Relaxed structures: In0.3125Ga0.6875As/In0.5625Al0.0625Ga0.375As on InP(001)

Each layer is strained to the substrate's lattice, and an alloy is one quasirandom cell.

A superlattice of the two layers (Al2As48Ga22In24), relaxed in r2SCAN:
96
Lattice="8.3226 0 0 0 8.3226 0 0 0 34.8041" pbc="T T T"
In 0.017 0.005 0.724
In 4.146 0.003 0.781
In 0.015 4.155 0.775
Ga 4.154 4.162 0.8
As 6.157 4.247 2.209
As 2.168 4.138 2.286
As 6.259 8.233 2.271
As 2.067 0.023 2.353
Ga 6.23 6.227 3.641
Ga 2.096 2.092 3.707
In 6.233 2.093 3.684
Ga 2.093 6.23 3.653
As 4.177 6.243 5.015
As 8.307 6.225 4.998
As 0.09 2.087 5.127
As 4.075 2.076 5.148
Ga 0 4.194 6.41
Ga 4.162 4.197 6.413
Ga 0 8.281 6.416
Ga 4.161 8.282 6.42
As 2.079 4.262 7.721
As 2.091 8.218 7.746
As 6.228 -0.001 7.799
As 6.244 4.162 7.774
Ga 2.092 6.225 9.149
Ga 6.232 6.227 9.15
In 2.094 2.092 9.173
Ga 6.227 2.097 9.169
As 0.012 6.249 10.457
As 4.149 6.154 10.518
As 8.223 2.066 10.582
As 4.258 2.178 10.645
Ga 4.165 4.212 12.036
In 4.162 8.284 12.039
In 0.008 4.202 12.057
In 0.008 8.273 12.099
As 2.188 4.173 13.53
As 6.143 4.282 13.477
As 6.218 8.203 13.603
As 2.116 8.318 13.654
Ga 2.134 2.115 14.94
In 6.203 2.115 14.938
Ga 2.13 6.213 14.971
Ga 6.199 6.206 14.979
As 0.105 2.092 16.296
As 8.317 6.228 16.256
As 4.068 2.166 16.442
As 4.174 6.153 16.404
In 0.002 4.166 17.84
In 0.002 8.318 17.842
Al 4.155 4.159 17.852
In 4.159 8.318 17.902
As 6.148 4.076 19.296
As 2.176 4.187 19.266
As 2.063 8.301 19.429
As 6.259 0.095 19.458
Ga 6.231 2.145 20.823
In 2.089 2.141 20.867
In 2.092 6.181 20.92
In 6.23 6.19 20.857
As 4.278 2.181 22.309
As 8.205 2.193 22.292
As 8.305 6.136 22.435
As 4.179 6.142 22.456
In 4.204 0.044 23.814
In 8.275 0.044 23.814
Ga 4.204 4.117 23.816
Ga 8.279 4.12 23.809
As 2.078 4.054 25.116
As 6.245 4.153 25.235
As 2.087 0.105 25.307
As 6.229 8.32 25.426
Ga 2.092 2.135 26.647
Ga 6.233 2.127 26.663
In 2.097 6.187 26.668
Ga 6.233 6.187 26.676
As 8.322 2.102 27.967
As 4.164 2.201 28.023
As 4.276 6.13 28.149
As 8.215 6.235 28.089
In 4.201 0.048 29.524
In 8.266 0.052 29.587
Al 4.204 4.121 29.554
In 8.274 4.123 29.591
As 2.19 4.142 30.926
As 2.1 0.011 31.042
As 6.126 4.045 31.086
As 6.2 0.122 31.2
In 2.127 6.197 32.512
In 2.121 2.119 32.566
Ga 6.187 2.126 32.619
In 6.191 6.208 32.576
As 8.234 2.107 33.975
As 0.026 6.22 34.017
As 4.236 2.184 34.127
As 4.127 6.139 34.168
